Relaxed surfaces of TiZnN2 (Pna21)

Miller indices refer to the conventional cell with roughly a = 5.7 Å, b = 6.5 Å, c = 5.2 Å. A slab's termination, or an adsorbate's site, needn't be the most stable one. Unless it was free, the lattice is the bulk crystal's, which may come from another functional.

A (100) slab with N added as an adsorbate (17 N, 8 Ti and 8 Zn atoms, net moment 1 μB), relaxed in RPBE with the first 20 atoms held:
33
Lattice="5.2871 0 0 0 6.6257 0 0 0 24.3559" pbc="T T F"
Ti 2.679 2.461 6.191
N 4.49 2.531 6.219
N 4.747 5.697 6.202
Zn 2.84 5.756 6.521
Zn 5.282 0.805 7.01
N 1.959 4.024 6.971
Ti 5.246 4.157 7.047
N 2.079 0.907 7.122
Ti 2.637 0.868 9.043
Zn 2.659 4.135 9.044
N 4.732 4.231 8.977
N 4.564 0.781 9.101
Ti 5.268 5.812 9.935
N 1.94 5.899 9.867
N 2.079 2.427 10.037
Zn 5.274 2.516 9.983
N 4.722 5.74 11.819
Ti 2.624 2.499 11.921
Zn 2.631 5.829 11.873
N 4.584 2.586 11.989
Zn 0.002 0.826 12.835
N 1.947 4.108 12.789
Ti 0.002 4.196 12.809
N 2.079 0.92 12.907
Zn 2.796 3.802 14.652
N 4.749 4.287 14.698
N 4.516 0.804 14.78
Ti 2.492 0.805 14.899
Zn 0.159 2.491 15.355
N 2.057 2.378 15.715
Ti 4.754 5.88 15.828
N 1.542 5.986 16.201
N 2.804 5.825 16.31

A (100) slab with N added as an adsorbate (17 N, 8 Ti and 8 Zn atoms, net moment 1 μB), relaxed in RPBE with the first 20 atoms held:
33
Lattice="5.2871 0 0 0 6.6257 0 0 0 24.3559" pbc="T T F"
Ti 2.679 2.461 6.191
N 4.49 2.531 6.219
N 4.747 5.697 6.202
Zn 2.84 5.756 6.521
Zn 5.282 0.805 7.01
N 1.959 4.024 6.971
Ti 5.246 4.157 7.047
N 2.079 0.907 7.122
Ti 2.637 0.868 9.043
Zn 2.659 4.135 9.044
N 4.732 4.231 8.977
N 4.564 0.781 9.101
Ti 5.268 5.812 9.935
N 1.94 5.899 9.867
N 2.079 2.427 10.037
Zn 5.274 2.516 9.983
N 4.722 5.74 11.819
Ti 2.624 2.499 11.921
Zn 2.631 5.829 11.873
N 4.584 2.586 11.989
Zn 0.001 0.822 12.849
N 1.932 4.107 12.772
Ti 5.281 4.185 12.811
N 2.081 0.916 12.875
Zn 2.695 4.027 14.743
N 4.725 4.229 14.713
Ti 2.589 0.859 14.82
N 4.576 0.78 14.894
Zn 0.171 2.479 15.397
N 2.091 2.393 15.623
Ti 5.19 5.798 15.707
N 1.949 5.887 15.903
N 1.33 5.675 17.031

A (100) slab with N added as an adsorbate (17 N, 8 Ti and 8 Zn atoms, net moment 1 μB), relaxed in RPBE with the first 20 atoms held:
33
Lattice="5.2871 0 0 0 6.6257 0 0 0 24.3559" pbc="T T F"
Ti 2.679 2.461 6.191
N 4.49 2.531 6.219
N 4.747 5.697 6.202
Zn 2.84 5.756 6.521
Zn 5.282 0.805 7.01
N 1.959 4.024 6.971
Ti 5.246 4.157 7.047
N 2.079 0.907 7.122
Ti 2.637 0.868 9.043
Zn 2.659 4.135 9.044
N 4.732 4.231 8.977
N 4.564 0.781 9.101
Ti 5.268 5.812 9.935
N 1.94 5.899 9.867
N 2.079 2.427 10.037
Zn 5.274 2.516 9.983
N 4.722 5.74 11.819
Ti 2.624 2.499 11.921
Zn 2.631 5.829 11.873
N 4.584 2.586 11.989
N 1.943 4.099 12.749
Ti -0.001 4.176 12.807
Zn 5.264 0.819 12.873
N 2.058 0.941 12.934
N 4.757 4.253 14.677
Zn 2.669 4.367 14.667
Ti 2.537 0.85 14.848
N 4.539 0.649 14.879
Zn 4.916 2.484 15.644
Ti 0.02 5.765 15.681
N 1.846 5.855 15.663
N 2.618 2.689 15.784
N 1.543 2.041 16.147

A (100) slab (16 N, 8 Ti and 8 Zn atoms), relaxed in RPBE with the first 20 atoms held:
32
Lattice="5.2871 0 0 0 6.6257 0 0 0 24.3559" pbc="T T F"
Ti 2.679 2.461 6.191
N 4.49 2.531 6.219
N 4.747 5.697 6.202
Zn 2.84 5.756 6.521
Zn 5.282 0.805 7.01
N 1.959 4.024 6.971
Ti 5.246 4.157 7.047
N 2.079 0.907 7.122
Ti 2.637 0.868 9.043
Zn 2.659 4.135 9.044
N 4.732 4.231 8.977
N 4.564 0.781 9.101
Ti 5.268 5.812 9.935
N 1.94 5.899 9.867
N 2.079 2.427 10.037
Zn 5.274 2.516 9.983
N 4.722 5.74 11.819
Ti 2.624 2.499 11.921
Zn 2.631 5.829 11.873
N 4.584 2.586 11.989
Zn 0.016 0.822 12.811
N 1.92 4.093 12.754
Ti 5.282 4.181 12.813
N 2.088 0.918 12.879
N 4.723 4.222 14.735
Ti 2.602 0.845 14.81
Zn 2.638 4.118 14.849
N 4.603 0.712 14.884
Zn 0.197 2.444 15.337
N 1.847 5.844 15.639
N 2.104 2.383 15.656
Ti 0.035 5.775 15.666

A (120) slab with N added as an adsorbate (25 N, 12 Ti and 12 Zn atoms, net moment 1 μB), relaxed in RPBE with the first 24 atoms held:
49
Lattice="5.2871 0 0 0 13.2506 0 0 0 21.6131" pbc="T T F"
N 1.836 0.025 6.175
N 2.114 3.45 6.234
Ti 0.03 9.948 6.249
N 1.846 9.858 6.233
Ti 0.07 0.048 6.266
N 2.056 6.664 6.352
Zn 0.226 3.357 6.573
Zn 0.129 6.667 6.634
Zn 2.659 1.694 6.976
N 4.698 11.596 6.966
Ti 2.644 4.962 7.12
Ti 2.592 8.282 7.115
N 4.569 8.42 7.069
Zn 2.592 11.623 7.055
N 4.733 1.603 7.202
N 4.612 4.991 7.313
N 1.932 4.925 9.022
N 2.088 8.351 9.014
N 1.915 1.553 9.136
Ti 5.267 1.651 9.112
N 2.073 11.608 9.114
Zn 5.279 11.634 9.111
Ti 0.014 4.946 9.153
Zn 0.014 8.315 9.179
Ti 2.621 0.009 10.009
N 4.559 0.11 9.98
Zn 2.65 3.301 10.022
N 4.728 3.295 10.024
Zn 2.649 6.588 9.959
Ti 2.656 9.959 9.958
N 4.725 6.513 10.142
N 4.574 9.98 10.088
N 1.967 9.933 11.797
N 2.108 0.095 11.934
Zn 0.135 2.964 11.886
N 1.875 6.537 11.924
Ti 0 9.941 11.99
N 2.118 3.35 12.101
Ti 5.156 6.595 12.086
Zn 0.04 13.182 12.169
Zn 2.756 8.245 12.459
Zn 2.865 11.563 12.545
N 4.689 8.255 12.769
Ti 2.741 1.661 12.862
N 4.751 11.448 12.881
N 4.512 1.624 12.953
Ti 2.139 5.052 13.05
N 4.205 5.197 13.442
N 0.18 5.046 13.561

A (120) slab with N added as an adsorbate (25 N, 12 Ti and 12 Zn atoms, net moment 1 μB), relaxed in RPBE with the first 24 atoms held:
49
Lattice="5.2871 0 0 0 13.2506 0 0 0 21.6131" pbc="T T F"
N 1.836 0.025 6.175
N 2.114 3.45 6.234
Ti 0.03 9.948 6.249
N 1.846 9.858 6.233
Ti 0.07 0.048 6.266
N 2.056 6.664 6.352
Zn 0.226 3.357 6.573
Zn 0.129 6.667 6.634
Zn 2.659 1.694 6.976
N 4.698 11.596 6.966
Ti 2.644 4.962 7.12
Ti 2.592 8.282 7.115
N 4.569 8.42 7.069
Zn 2.592 11.623 7.055
N 4.733 1.603 7.202
N 4.612 4.991 7.313
N 1.932 4.925 9.022
N 2.088 8.351 9.014
N 1.915 1.553 9.136
Ti 5.267 1.651 9.112
N 2.073 11.608 9.114
Zn 5.279 11.634 9.111
Ti 0.014 4.946 9.153
Zn 0.014 8.315 9.179
Zn 2.732 3.251 9.7
Ti 2.618 -0.001 10.041
N 4.556 0.108 9.959
N 4.714 3.299 10.011
Zn 2.644 6.591 10
Ti 2.65 9.959 9.966
N 4.729 6.545 10.077
N 4.568 9.981 10.085
N 1.95 9.906 11.797
N 2.063 0.027 11.925
Ti 5.229 6.631 11.994
Ti 5.267 9.935 11.997
Zn 5.048 3.275 12.066
N 1.894 6.489 12.071
Zn 0.024 13.175 12.135
N 1.953 3.282 12.492
Zn 2.745 8.237 12.501
Zn 2.844 11.531 12.558
N 4.671 8.241 12.762
N 4.484 1.588 12.892
N 4.496 5.054 12.857
N 4.73 11.435 12.891
Ti 2.743 1.477 13.075
Ti 2.701 5.053 13.085
N 2.108 3.279 13.848

A (120) slab with N added as an adsorbate (25 N, 12 Ti and 12 Zn atoms, net moment 1 μB), relaxed in RPBE with the first 24 atoms held:
49
Lattice="5.2871 0 0 0 13.2506 0 0 0 21.6131" pbc="T T F"
N 1.836 0.025 6.175
N 2.114 3.45 6.234
Ti 0.03 9.948 6.249
N 1.846 9.858 6.233
Ti 0.07 0.048 6.266
N 2.056 6.664 6.352
Zn 0.226 3.357 6.573
Zn 0.129 6.667 6.634
Zn 2.659 1.694 6.976
N 4.698 11.596 6.966
Ti 2.644 4.962 7.12
Ti 2.592 8.282 7.115
N 4.569 8.42 7.069
Zn 2.592 11.623 7.055
N 4.733 1.603 7.202
N 4.612 4.991 7.313
N 1.932 4.925 9.022
N 2.088 8.351 9.014
N 1.915 1.553 9.136
Ti 5.267 1.651 9.112
N 2.073 11.608 9.114
Zn 5.279 11.634 9.111
Ti 0.014 4.946 9.153
Zn 0.014 8.315 9.179
Ti 2.67 0.003 9.939
N 4.549 0.092 9.857
Zn 2.655 6.585 9.924
Zn 2.643 3.268 10.008
N 4.719 3.305 10.036
Ti 2.635 9.97 9.989
N 4.725 6.557 10.09
N 4.547 9.987 10.14
N 1.907 9.882 11.848
N 2.28 0.172 11.855
N 1.91 6.467 12.026
Ti 5.228 6.595 11.984
Zn 5.264 3.261 12.088
Ti 5.237 9.912 12.052
N 2.055 3.35 12.186
Zn 2.75 8.19 12.462
N 4.674 8.214 12.757
Ti 2.669 4.974 12.903
N 4.49 5.049 12.883
Ti 2.787 1.707 12.983
Zn 2.778 11.22 12.999
N 1.97 13.102 13.119
N 4.566 1.714 13.224
N 4.681 11.299 13.162
Zn 5.132 13.129 13.217

A (120) slab with N added as an adsorbate (25 N, 12 Ti and 12 Zn atoms, net moment 1.1 μB), relaxed in RPBE with the first 24 atoms held:
49
Lattice="5.2871 0 0 0 13.2506 0 0 0 21.6131" pbc="T T F"
N 1.836 0.025 6.175
N 2.114 3.45 6.234
Ti 0.03 9.948 6.249
N 1.846 9.858 6.233
Ti 0.07 0.048 6.266
N 2.056 6.664 6.352
Zn 0.226 3.357 6.573
Zn 0.129 6.667 6.634
Zn 2.659 1.694 6.976
N 4.698 11.596 6.966
Ti 2.644 4.962 7.12
Ti 2.592 8.282 7.115
N 4.569 8.42 7.069
Zn 2.592 11.623 7.055
N 4.733 1.603 7.202
N 4.612 4.991 7.313
N 1.932 4.925 9.022
N 2.088 8.351 9.014
N 1.915 1.553 9.136
Ti 5.267 1.651 9.112
N 2.073 11.608 9.114
Zn 5.279 11.634 9.111
Ti 0.014 4.946 9.153
Zn 0.014 8.315 9.179
Ti 2.604 0.014 10.019
N 4.557 0.107 10.016
Zn 2.635 3.273 10.022
N 4.712 3.282 10.001
Zn 2.651 6.586 9.961
Ti 2.645 9.955 9.973
N 4.735 6.544 10.103
N 4.567 9.978 10.1
N 1.944 9.915 11.813
N 2.042 0.065 11.912
Zn 0.043 3.475 11.935
Zn 0.048 12.936 11.872
Ti 5.24 6.61 12.014
Ti 5.261 9.903 12.004
N 2.074 3.3 12.06
N 1.922 6.463 12.073
Zn 2.739 8.224 12.504
Zn 2.816 11.563 12.598
N 4.67 8.226 12.771
Ti 2.668 4.895 12.877
N 4.499 5.028 12.87
N 4.704 11.422 12.893
Ti 1.976 1.603 13.078
N 5.105 1.729 13.46
N 3.878 1.647 13.643

A (120) slab (24 N, 12 Ti and 12 Zn atoms), relaxed in RPBE with the first 24 atoms held:
48
Lattice="5.2871 0 0 0 13.2506 0 0 0 21.6131" pbc="T T F"
N 1.836 0.025 6.175
N 2.114 3.45 6.234
Ti 0.03 9.948 6.249
N 1.846 9.858 6.233
Ti 0.07 0.048 6.266
N 2.056 6.664 6.352
Zn 0.226 3.357 6.573
Zn 0.129 6.667 6.634
Zn 2.659 1.694 6.976
N 4.698 11.596 6.966
Ti 2.644 4.962 7.12
Ti 2.592 8.282 7.115
N 4.569 8.42 7.069
Zn 2.592 11.623 7.055
N 4.733 1.603 7.202
N 4.612 4.991 7.313
N 1.932 4.925 9.022
N 2.088 8.351 9.014
N 1.915 1.553 9.136
Ti 5.267 1.651 9.112
N 2.073 11.608 9.114
Zn 5.279 11.634 9.111
Ti 0.014 4.946 9.153
Zn 0.014 8.315 9.179
Zn 2.658 6.591 9.935
Ti 2.624 0.005 10.001
N 4.559 0.103 9.976
Zn 2.636 3.272 10.002
N 4.716 3.299 9.999
Ti 2.659 9.96 9.961
N 4.731 6.554 10.1
N 4.576 9.981 10.092
N 1.971 9.916 11.8
N 2.092 0.054 11.911
N 1.927 6.487 12.046
Ti 5.236 6.623 12
Ti 0.002 9.944 11.993
N 2.053 3.31 12.147
Zn 5.235 3.285 12.06
Zn 0.018 13.211 12.135
Zn 2.774 8.241 12.48
Zn 2.872 11.551 12.54
Ti 2.716 1.609 12.847
N 4.701 8.242 12.761
N 4.482 1.631 12.935
Ti 2.673 4.957 12.863
N 4.49 5.049 12.888
N 4.759 11.457 12.878

A (100) slab (16 N, 8 Ti and 8 Zn atoms), relaxed in r2SCAN:
32
Lattice="5.1886 0 0 0 6.5249 0 0 0 24.1926" pbc="T T F"
Ti 2.619 2.419 7.408
N 4.415 2.476 7.449
N 4.656 5.619 7.451
Zn 2.777 5.67 7.765
N 1.937 3.961 8.223
Zn 5.18 0.796 8.26
N 2.034 0.887 8.343
Ti 5.146 4.09 8.275
Ti 2.586 0.86 10.237
Zn 2.606 4.072 10.237
N 4.637 4.156 10.182
N 4.495 0.783 10.282
Ti 5.17 5.724 11.12
N 1.92 5.801 11.06
N 2.033 2.404 11.214
Zn 5.176 2.48 11.169
Zn 2.581 5.742 13.024
N 4.627 5.667 12.979
Ti 2.576 2.462 13.073
N 4.514 2.539 13.133
N 1.901 4.046 13.911
Zn 0.011 0.81 13.955
N 2.043 0.894 14.01
Ti 5.18 4.123 13.956
N 4.628 4.15 15.85
Ti 2.551 0.827 15.917
Zn 2.586 4.059 15.932
N 4.532 0.698 15.97
Zn 0.183 2.408 16.428
N 2.061 2.357 16.741
N 1.82 5.738 16.743
Ti 0.025 5.681 16.784

A (010) slab (16 N, 8 Ti and 8 Zn atoms), relaxed in r2SCAN:
32
Lattice="5.1886 0 0 0 5.6532 0 0 0 26.2527" pbc="T T F"
Ti 2.628 2.342 7.409
N 4.405 2.409 7.386
N 2.04 0.554 7.515
Zn 0.11 0.751 7.726
N 2.036 3.343 8.935
Zn 5.173 3.335 9.007
Ti 2.596 5.196 9.02
N 4.521 5.254 9.135
N 1.919 0.403 10.61
Zn 2.591 2.345 10.648
Ti 0.002 0.476 10.717
N 4.641 2.324 10.745
Ti 5.188 3.296 12.308
N 4.639 5.144 12.263
Zn 2.594 5.16 12.306
N 1.924 3.225 12.369
Zn 0 0.493 13.947
Ti 2.593 2.357 13.944
N 4.518 2.429 13.884
N 2.045 0.509 13.99
N 2.046 3.329 15.508
Ti 2.597 5.178 15.535
Zn 5.185 3.308 15.605
N 4.514 5.25 15.642
N 1.927 0.399 17.118
Ti 0.002 0.458 17.233
Zn 2.579 2.318 17.246
N 4.631 2.31 17.318
Zn 2.704 4.902 18.527
N 4.634 5.099 18.738
Ti 0.034 3.311 18.844
N 1.811 3.244 18.867

A (110) slab (24 N, 12 Ti and 12 Zn atoms), relaxed in r2SCAN with the first 16 atoms held:
48
Lattice="5.1886 0 0 0 8.6332 0 0 0 26.8114" pbc="T T F"
N 2.048 1.618 11.623
Zn 0.002 1.554 11.657
Zn 2.596 8.322 11.975
N 4.642 8.258 12.01
Zn 0.002 4.648 12.716
N 2.048 4.604 12.775
Ti 2.592 2.783 13.059
N 4.516 2.776 13.16
N 1.922 7.617 13.765
Ti 5.187 7.718 13.772
Ti 2.592 5.86 14.133
N 4.516 5.961 14.14
N 1.922 2.169 14.746
Ti 5.187 2.161 14.847
N 4.642 0.34 15.13
Zn 2.596 0.297 15.189
N 2.036 6.578 7.425
Zn 0.171 6.321 7.592
N 4.622 4.575 7.829
Zn 2.744 4.873 7.916
N 2.018 0.927 8.539
Zn 0.114 0.851 8.746
Ti 2.602 7.758 8.716
N 4.549 7.686 8.857
N 1.941 3.933 9.488
Ti 0 3.995 9.455
Ti 2.595 2.161 9.805
N 4.511 2.222 9.884
N 1.932 7.112 10.489
Ti 0.026 7.062 10.564
Zn 2.617 5.254 10.879
N 4.656 5.27 10.892
Zn 5.176 5.241 15.9
N 2.037 5.316 15.942
Zn 2.594 3.377 16.193
N 4.636 3.32 16.328
Zn 5.157 8.375 16.976
N 2.023 8.352 17.068
Ti 2.556 6.511 17.322
N 4.487 6.496 17.458
N 1.894 2.634 18.109
Ti 5.132 2.765 18.084
Ti 2.603 0.906 18.389
N 4.429 1.014 18.401
N 1.84 5.901 18.996
Zn 2.667 4.147 19.066
Ti 5.169 5.837 19.079
N 4.588 4.109 19.341

A (120) slab (32 N, 16 Ti and 16 Zn atoms), relaxed in r2SCAN:
64
Lattice="5.1886 0 0 0 13.0541 0 0 0 24.3054" pbc="T T F"
N 1.812 0.017 7.435
Ti 0.064 0.048 7.476
N 2.074 3.379 7.476
N 1.83 9.738 7.472
Ti 0.029 9.809 7.474
N 2.021 6.586 7.564
Zn 0.211 3.304 7.796
Zn 0.129 6.576 7.858
N 4.616 11.426 8.228
Zn 2.6 1.665 8.258
Ti 2.593 4.893 8.329
N 4.511 8.304 8.333
Zn 2.551 11.452 8.317
N 4.642 1.578 8.416
Ti 2.548 8.171 8.35
N 4.541 4.924 8.506
N 1.908 4.878 10.201
N 2.039 8.23 10.222
N 1.908 1.527 10.303
Ti 5.184 1.622 10.29
Ti 0.016 4.888 10.328
Zn 0.007 8.191 10.344
N 2.03 11.403 10.314
Zn 5.183 11.446 10.271
N 4.634 3.245 11.148
N 4.505 0.072 11.175
Zn 2.583 3.247 11.18
Zn 2.585 6.513 11.183
Ti 2.578 9.791 11.194
Ti 2.575 13.04 11.192
N 4.634 6.486 11.263
N 4.502 9.832 11.298
N 2.04 0.045 13.042
N 1.908 9.754 13.007
Zn 5.179 0.018 13.123
Zn 5.177 3.285 13.126
N 1.91 6.46 13.13
Ti 5.169 6.545 13.113
Ti 5.172 9.794 13.112
N 2.04 3.286 13.158
Ti 2.61 1.644 13.977
Ti 2.59 4.91 14.016
N 4.502 5.004 14.002
Zn 2.588 8.14 14.035
N 4.625 8.182 13.991
Zn 2.601 11.395 13.962
N 4.503 1.653 14.104
N 4.634 11.356 14.083
N 1.946 1.607 15.799
N 2.048 4.953 15.889
Ti 5.187 1.638 15.977
Zn 0.005 4.866 16.047
Zn 5.145 8.133 15.989
N 1.916 11.282 15.972
Ti 5.142 11.414 15.955
N 2.022 8.159 16.078
Zn 2.724 13.01 16.447
Zn 2.805 3.228 16.509
N 4.615 13 16.741
N 4.668 3.152 16.83
Ti 2.659 6.483 16.829
Ti 2.624 9.777 16.831
N 4.424 9.848 16.833
N 4.406 6.514 16.87

A (210) slab (32 N, 16 Ti and 16 Zn atoms), relaxed in r2SCAN with the first 24 atoms held:
64
Lattice="5.1886 0 0 0 14.2216 0 0 0 24.644" pbc="T T F"
N 4.642 10.596 10.588
Zn 2.596 10.668 10.575
Zn 0.002 12.542 10.831
N 2.048 12.614 10.818
Zn 2.596 2.048 11.228
N 4.642 2.107 11.185
N 1.922 3.967 11.368
Ti 5.187 3.929 11.462
Ti 2.592 7.671 11.893
N 4.516 7.765 11.929
N 1.922 9.458 12.07
Ti 5.187 9.552 12.107
Ti 2.592 13.294 12.537
N 4.516 13.256 12.631
N 2.048 0.894 12.814
Zn 0.002 0.954 12.771
N 4.642 4.609 13.182
Zn 2.596 4.681 13.168
Zn 0.002 6.555 13.425
N 2.048 6.627 13.411
Zn 2.596 10.283 13.822
N 4.642 10.342 13.779
N 1.922 12.201 13.962
Ti 5.187 12.164 14.056
Ti 2.584 11.07 7.333
N 4.408 11.008 7.386
N 2.006 12.78 7.655
Zn 0.075 12.677 7.863
N 4.649 2.364 8.079
Zn 2.766 2.61 8.278
N 2.069 4.402 8.312
Zn 0.196 4.095 8.424
N 4.634 8.134 8.658
N 1.918 9.959 8.707
Ti 5.134 9.848 8.801
Zn 2.746 8.191 8.901
Ti 2.594 13.656 9.256
N 4.502 13.709 9.325
N 1.952 1.208 9.457
Ti 5.187 1.315 9.455
Ti 2.607 5.092 9.903
N 4.549 5.026 10.037
Zn 0.026 6.926 10.067
N 2.038 6.947 10.241
Ti 2.566 1.653 14.545
N 4.51 1.799 14.551
N 1.888 3.497 14.7
Ti 5.169 3.586 14.711
Ti 2.555 7.332 15.103
N 4.483 7.313 15.269
Zn 5.152 9.222 15.344
N 2.014 9.175 15.433
Zn 0.172 0.502 15.699
N 4.627 12.836 15.842
Zn 2.568 12.959 15.784
N 2.05 0.591 15.951
Zn 2.662 4.555 16.103
N 4.596 4.504 16.342
Ti 5.169 6.195 16.619
N 1.849 6.291 16.556
Ti 2.552 9.943 17.027
N 4.421 10.069 17.119
N 1.816 11.629 17.253
Ti 5.152 11.776 17.251

A (320) slab (56 N, 28 Ti and 28 Zn atoms), relaxed in r2SCAN with the first 48 atoms held:
112
Lattice="5.1886 0 0 0 22.6053 0 0 0 27.7773" pbc="T T F"
Ti 2.592 0.48 12.245
Zn 2.596 6.123 12.228
N 2.048 8.084 12.247
Zn 2.596 11.763 12.235
N 4.642 11.817 12.186
N 1.922 13.685 12.154
N 1.922 19.22 12.221
Ti 5.187 19.318 12.247
N 4.516 0.453 12.343
N 2.048 2.321 12.311
Zn 0.002 2.375 12.262
N 4.642 6.053 12.25
Zn 0.002 8.014 12.268
Ti 5.187 13.658 12.252
Ti 2.592 17.425 12.25
N 4.516 17.523 12.276
N 4.642 20.294 13.817
N 1.922 22.163 13.786
Ti 2.592 3.297 13.882
N 4.516 3.395 13.908
N 1.922 5.093 13.853
Ti 5.187 5.19 13.878
Ti 2.592 8.957 13.877
N 2.048 10.799 13.943
Zn 0.002 10.853 13.893
N 4.642 14.531 13.882
Zn 2.596 14.601 13.86
Zn 0.002 16.492 13.9
N 2.048 16.562 13.878
Zn 2.596 20.241 13.867
Ti 5.187 22.136 13.883
N 4.516 8.93 13.975
N 4.642 6.167 15.449
N 1.922 8.035 15.418
N 4.642 0.403 15.514
Zn 2.596 0.473 15.492
Zn 0.002 2.364 15.532
N 2.048 2.434 15.51
Zn 2.596 6.113 15.499
Ti 5.187 8.008 15.515
Ti 2.592 11.775 15.514
N 4.516 11.873 15.539
N 1.922 13.57 15.485
Ti 5.187 13.668 15.51
Ti 2.592 17.435 15.509
Zn 0.002 19.33 15.525
N 4.516 17.408 15.606
N 2.048 19.276 15.575
N 4.401 20.236 7.404
Ti 2.578 20.299 7.368
N 1.983 22.046 7.478
Zn 0.061 21.927 7.75
N 1.915 19.314 8.816
Ti 5.13 19.218 8.944
Ti 2.532 0.51 8.96
N 4.483 0.647 8.962
N 1.827 2.293 8.975
Ti 0.003 2.388 9.01
Ti 2.572 6.163 9.038
N 4.638 17.485 8.995
N 4.432 6.089 9.118
N 1.992 7.908 9.127
Zn 2.757 17.605 9.261
Zn 0.069 7.825 9.366
N 4.613 3.313 10.531
N 1.889 5.195 10.494
Zn 2.56 3.257 10.616
Ti 5.148 5.161 10.641
Ti 2.529 8.984 10.624
N 4.482 9.126 10.602
N 1.831 10.77 10.61
N 2.037 16.387 10.644
Zn 5.174 16.464 10.583
N 4.638 20.18 10.589
Zn 2.603 20.276 10.623
N 2.041 22.23 10.576
Ti 0.005 10.883 10.674
N 4.454 14.542 10.719
Ti 2.62 14.607 10.674
Zn 5.187 22.111 10.701
Zn 0.189 10.739 16.856
Zn 2.707 14.725 16.851
N 2.067 10.901 17.014
N 4.613 14.61 17.001
Ti 2.625 3.354 17.15
N 4.645 8.904 17.148
N 1.947 16.506 17.072
N 1.914 22.093 17.116
N 4.532 3.303 17.215
Zn 0.029 5.193 17.178
N 2.067 5.178 17.189
Zn 2.613 9.058 17.211
Ti 5.186 16.424 17.204
Ti 2.589 20.266 17.207
N 4.53 20.337 17.178
Ti 5.186 22.142 17.203
Zn 2.707 0.636 18.478
Zn 0.138 19.1 18.528
Zn 2.766 17.627 18.571
N 4.611 0.53 18.67
N 1.963 2.429 18.71
N 1.837 8.01 18.719
N 4.628 17.323 18.701
N 2.018 19.379 18.689
Ti 0.014 2.334 18.836
Ti 2.572 6.215 18.807
N 4.565 6.337 18.814
Ti 0.04 8.07 18.758
Zn 0.194 5.017 20.133
Zn 2.783 3.561 20.184
N 4.646 3.272 20.315
N 2.065 5.335 20.294

A (110) slab (48 N, 24 Ti and 24 Zn atoms), relaxed in r2SCAN:
96
Lattice="5.1886 0 0 0 17.2665 0 0 0 27.9052" pbc="T T F"
N 2.082 15.244 7.426
Zn 0.22 14.959 7.632
N 4.669 13.204 7.824
Zn 2.791 13.537 7.926
N 2.007 0.999 8.561
N 2.01 9.362 8.565
Ti 2.595 16.403 8.716
Zn 0.112 0.846 8.813
Ti 2.567 7.668 8.822
Zn 0.072 9.376 8.806
N 4.442 7.579 8.905
N 4.545 16.343 8.87
Ti 5.187 12.613 9.437
N 1.812 4.014 9.483
Ti 5.182 4.06 9.527
N 1.964 12.495 9.463
Ti 2.533 2.222 9.813
N 4.509 2.354 9.828
Ti 2.591 10.762 9.809
N 4.498 10.801 9.848
N 1.891 7.079 10.476
N 1.917 15.732 10.469
Ti 5.15 7.048 10.609
Ti 0.01 15.691 10.573
Zn 2.562 5.201 10.937
N 4.619 5.223 10.898
Zn 2.599 13.872 10.893
N 4.644 13.886 10.852
N 2.037 1.646 11.606
N 2.033 10.254 11.604
Zn 0.002 1.539 11.702
Zn 5.181 10.214 11.676
Zn 2.583 16.943 11.941
N 4.619 8.24 12.003
Zn 2.575 8.36 11.978
N 4.636 16.899 12.006
Zn 5.181 13.299 12.694
N 2.033 4.608 12.787
Zn 5.185 4.615 12.777
N 2.041 13.237 12.771
Ti 2.577 11.433 13.035
Ti 2.58 2.767 13.058
N 4.502 2.766 13.169
N 4.501 11.413 13.159
N 1.908 7.615 13.752
Ti 5.174 7.717 13.772
N 1.912 16.254 13.764
Ti 5.176 16.348 13.769
Ti 2.58 5.861 14.133
Ti 2.582 14.497 14.136
N 4.506 14.591 14.142
N 4.503 5.963 14.153
N 1.907 2.165 14.746
N 1.908 10.812 14.737
Ti 5.174 10.811 14.847
Ti 5.171 2.145 14.87
N 4.636 0.341 15.134
Zn 2.591 8.962 15.129
N 4.627 8.97 15.118
Zn 2.587 0.278 15.211
Zn 5.17 5.218 15.927
N 2.024 5.338 15.902
N 2.042 13.945 15.899
Zn 5.178 13.901 15.964
Zn 2.587 3.364 16.23
Zn 2.597 12.039 16.203
N 4.627 3.324 16.302
N 4.632 11.932 16.299
N 2.025 8.355 17.007
Zn 5.157 8.377 16.968
Zn 0.004 16.972 17.012
N 2.049 16.958 17.053
Ti 2.555 6.529 17.296
Ti 2.604 15.153 17.333
N 4.485 6.499 17.429
N 4.511 15.112 17.436
N 1.904 2.777 18.057
Ti 5.185 2.816 18.096
N 1.915 11.224 18.077
Ti 5.127 11.356 18.093
N 4.558 1.083 18.442
Ti 2.588 9.518 18.378
N 4.406 9.564 18.422
Ti 2.593 0.965 18.468
N 1.848 5.998 19
N 1.951 14.501 19.035
Zn 2.666 4.202 19.099
Ti 5.161 5.91 19.083
Zn 2.706 12.732 19.092
Ti 0.001 14.441 19.19
N 4.605 4.216 19.34
N 4.602 12.579 19.344
Zn 0.196 0.041 19.979
N 2.074 0.374 20.082
Zn 2.815 15.885 20.273
N 4.676 15.6 20.479
